Relaxed surfaces of AlNi15Sb2W2 (R-3m)

Miller indices refer to the conventional cell with roughly a = 5.1 Å, c = 31.8 Å. A slab's termination, or an adsorbate's site, needn't be the most stable one. Unless it was free, the lattice is the bulk crystal's, which may come from another functional.

A (0001) slab (AlNi15Sb2W2), relaxed in r2SCAN:
20
Lattice="5.0944 0 0 -2.5472 4.4119 0 0 0 23.143" pbc="T T F"
Sb 0 0 7.048
Ni 2.547 0.005 7.54
Ni 1.278 2.204 7.54
Ni 3.817 2.204 7.54
Ni 0 1.482 9.548
W 2.547 1.471 9.493
Ni -1.264 3.671 9.548
Ni 1.264 3.671 9.548
Al 0 0 11.571
Ni 2.547 0 11.571
Ni -1.274 2.206 11.571
Ni 1.274 2.206 11.571
Ni 1.283 0.741 13.595
Ni 3.811 0.741 13.595
W 0 2.941 13.65
Ni 2.547 2.93 13.595
Ni -1.269 2.208 15.603
Ni 1.269 2.208 15.603
Ni 0 4.407 15.603
Sb 0 0 16.095

A (0001) slab with H added as an adsorbate (Al3HNi45Sb6W6), relaxed in r2SCAN with the first 36 atoms held:
61
Lattice="0 8.8238 0 -7.6417 4.4119 0 0 0 23.143" pbc="T T F"
Sb 0 0 5.798
Sb -2.547 4.412 5.798
Sb -5.094 8.824 5.798
Ni -3.817 2.204 6.29
Ni -1.278 2.204 6.29
Ni -5.094 4.417 6.29
Ni 0 4.417 6.29
Ni -6.364 6.615 6.29
Ni -3.825 6.615 6.29
Ni -1.269 6.615 6.29
Ni -2.547 8.829 6.29
Ni -6.372 11.027 6.29
W -2.547 1.471 8.243
W -5.094 5.883 8.243
W 0 5.883 8.243
Ni 0 1.482 8.298
Ni -6.358 3.671 8.298
Ni -3.831 3.671 8.298
Ni -1.264 3.671 8.298
Ni -2.547 5.894 8.298
Ni -6.378 8.083 8.298
Ni -3.811 8.083 8.298
Ni -1.283 8.083 8.298
Ni -5.094 10.306 8.298
Al 0 0 10.321
Ni -3.821 2.206 10.321
Ni -1.274 2.206 10.321
Ni -5.094 4.412 10.321
Al -2.547 4.412 10.321
Ni 0 4.412 10.321
Ni -6.368 6.618 10.321
Ni -3.821 6.618 10.321
Ni -1.274 6.618 10.321
Al -5.094 8.824 10.321
Ni -2.547 8.824 10.321
Ni -6.368 11.03 10.321
Ni -6.354 5.149 12.343
Ni -3.829 5.158 12.343
Ni -1.265 5.158 12.343
Ni -5.1 7.34 12.343
Ni -6.382 9.561 12.343
Ni -7.636 11.752 12.343
Ni -1.282 0.74 12.351
W -5.087 2.937 12.407
Ni -2.547 2.932 12.351
W -0.008 2.937 12.407
W -2.547 7.362 12.407
Ni -3.813 9.564 12.351
Ni -3.812 2.201 14.41
Ni -1.282 2.201 14.41
Ni -5.082 4.405 14.357
Ni -0.012 4.405 14.357
Ni -6.38 6.611 14.357
Ni -3.821 6.632 14.357
Ni -1.273 6.632 14.357
Ni -2.547 8.834 14.41
Ni -6.356 11.023 14.357
Sb -7.618 4.398 14.805
Sb -2.547 4.439 14.805
Sb -5.118 8.81 14.805
H -2.547 1.471 15.284

A (0001) slab with H added as an adsorbate (Al3HNi45Sb6W6), relaxed in r2SCAN with the first 36 atoms held:
61
Lattice="0 8.8238 0 -7.6417 4.4119 0 0 0 23.143" pbc="T T F"
Sb 0 0 5.798
Sb -2.547 4.412 5.798
Sb -5.094 8.824 5.798
Ni -3.817 2.204 6.29
Ni -1.278 2.204 6.29
Ni -5.094 4.417 6.29
Ni 0 4.417 6.29
Ni -6.364 6.615 6.29
Ni -3.825 6.615 6.29
Ni -1.269 6.615 6.29
Ni -2.547 8.829 6.29
Ni -6.372 11.027 6.29
W -2.547 1.471 8.243
W -5.094 5.883 8.243
W 0 5.883 8.243
Ni 0 1.482 8.298
Ni -6.358 3.671 8.298
Ni -3.831 3.671 8.298
Ni -1.264 3.671 8.298
Ni -2.547 5.894 8.298
Ni -6.378 8.083 8.298
Ni -3.811 8.083 8.298
Ni -1.283 8.083 8.298
Ni -5.094 10.306 8.298
Al 0 0 10.321
Ni -3.821 2.206 10.321
Ni -1.274 2.206 10.321
Ni -5.094 4.412 10.321
Al -2.547 4.412 10.321
Ni 0 4.412 10.321
Ni -6.368 6.618 10.321
Ni -3.821 6.618 10.321
Ni -1.274 6.618 10.321
Al -5.094 8.824 10.321
Ni -2.547 8.824 10.321
Ni -6.368 11.03 10.321
Ni -1.284 0.741 12.345
Ni -2.555 2.93 12.348
Ni -6.354 5.146 12.348
Ni -3.835 5.146 12.348
Ni -1.264 5.153 12.345
Ni -5.094 7.342 12.345
Ni -6.374 9.572 12.348
Ni -3.815 9.572 12.348
Ni -7.634 11.754 12.348
W -5.094 2.941 12.375
W 0 2.941 12.396
W -2.547 7.353 12.396
Ni -3.846 2.22 14.395
Ni -1.285 2.225 14.352
Ni -5.094 4.383 14.395
Ni -6.379 6.598 14.352
Ni -3.81 6.598 14.352
Ni -1.262 6.637 14.352
Ni -7.619 8.824 14.352
Ni -2.57 8.824 14.352
Ni -6.343 11.044 14.395
Sb -0.041 0.024 14.808
Sb -2.506 4.436 14.808
Sb -5.094 8.776 14.808
H -5.094 2.941 15.275

A (0001) slab with Cl added as an adsorbate (Al3ClNi45Sb6W6), relaxed in r2SCAN with the first 36 atoms held:
61
Lattice="0 8.8238 0 -7.6417 4.4119 0 0 0 23.143" pbc="T T F"
Sb 0 0 5.798
Sb -2.547 4.412 5.798
Sb -5.094 8.824 5.798
Ni -3.817 2.204 6.29
Ni -1.278 2.204 6.29
Ni -5.094 4.417 6.29
Ni 0 4.417 6.29
Ni -6.364 6.615 6.29
Ni -3.825 6.615 6.29
Ni -1.269 6.615 6.29
Ni -2.547 8.829 6.29
Ni -6.372 11.027 6.29
W -2.547 1.471 8.243
W -5.094 5.883 8.243
W 0 5.883 8.243
Ni 0 1.482 8.298
Ni -6.358 3.671 8.298
Ni -3.831 3.671 8.298
Ni -1.264 3.671 8.298
Ni -2.547 5.894 8.298
Ni -6.378 8.083 8.298
Ni -3.811 8.083 8.298
Ni -1.283 8.083 8.298
Ni -5.094 10.306 8.298
Al 0 0 10.321
Ni -3.821 2.206 10.321
Ni -1.274 2.206 10.321
Ni -5.094 4.412 10.321
Al -2.547 4.412 10.321
Ni 0 4.412 10.321
Ni -6.368 6.618 10.321
Ni -3.821 6.618 10.321
Ni -1.274 6.618 10.321
Al -5.094 8.824 10.321
Ni -2.547 8.824 10.321
Ni -6.368 11.03 10.321
Ni -6.343 5.149 12.333
Ni -3.835 5.168 12.333
Ni -1.26 5.168 12.333
Ni -5.106 7.331 12.333
Ni -6.393 9.561 12.333
Ni -7.631 11.743 12.333
Ni -1.288 0.744 12.357
W -5.079 2.932 12.421
Ni -2.547 2.925 12.357
W -0.016 2.932 12.421
W -2.547 7.371 12.421
Ni -3.806 9.568 12.357
Ni -3.826 2.209 14.409
Ni -1.268 2.209 14.409
Ni -5.072 4.412 14.369
Ni -0.022 4.412 14.369
Ni -6.379 6.599 14.369
Ni -3.832 6.637 14.369
Ni -1.263 6.637 14.369
Ni -2.547 8.818 14.409
Ni -6.357 11.011 14.369
Sb -7.585 4.379 14.697
Sb -2.547 4.477 14.697
Sb -5.151 8.791 14.697
Cl -2.547 1.471 16.34

A (0001) slab with Cl added as an adsorbate (Al3ClNi45Sb6W6), relaxed in r2SCAN with the first 36 atoms held:
61
Lattice="0 8.8238 0 -7.6417 4.4119 0 0 0 23.143" pbc="T T F"
Sb 0 0 5.798
Sb -2.547 4.412 5.798
Sb -5.094 8.824 5.798
Ni -3.817 2.204 6.29
Ni -1.278 2.204 6.29
Ni -5.094 4.417 6.29
Ni 0 4.417 6.29
Ni -6.364 6.615 6.29
Ni -3.825 6.615 6.29
Ni -1.269 6.615 6.29
Ni -2.547 8.829 6.29
Ni -6.372 11.027 6.29
W -2.547 1.471 8.243
W -5.094 5.883 8.243
W 0 5.883 8.243
Ni 0 1.482 8.298
Ni -6.358 3.671 8.298
Ni -3.831 3.671 8.298
Ni -1.264 3.671 8.298
Ni -2.547 5.894 8.298
Ni -6.378 8.083 8.298
Ni -3.811 8.083 8.298
Ni -1.283 8.083 8.298
Ni -5.094 10.306 8.298
Al 0 0 10.321
Ni -3.821 2.206 10.321
Ni -1.274 2.206 10.321
Ni -5.094 4.412 10.321
Al -2.547 4.412 10.321
Ni 0 4.412 10.321
Ni -6.368 6.618 10.321
Ni -3.821 6.618 10.321
Ni -1.274 6.618 10.321
Al -5.094 8.824 10.321
Ni -2.547 8.824 10.321
Ni -6.368 11.03 10.321
Ni -1.288 0.744 12.336
Ni -1.259 5.155 12.336
Ni -5.094 7.337 12.336
W -5.094 2.941 12.374
Ni -2.563 2.915 12.358
W 0 2.941 12.387
Ni -6.337 5.146 12.358
Ni -3.851 5.146 12.358
W -2.547 7.353 12.387
Ni -6.383 9.586 12.358
Ni -3.806 9.586 12.358
Ni -7.626 11.739 12.358
Ni -3.84 2.217 14.423
Ni -1.279 2.244 14.361
Ni -5.094 4.389 14.423
Ni -6.398 6.594 14.361
Ni -3.791 6.594 14.361
Ni -1.268 6.656 14.361
Ni -7.606 8.81 14.361
Ni -2.583 8.81 14.361
Ni -6.348 11.041 14.423
Sb -0.076 0.044 14.677
Sb -2.471 4.456 14.677
Sb -5.094 8.736 14.677
Cl -5.094 2.941 16.271
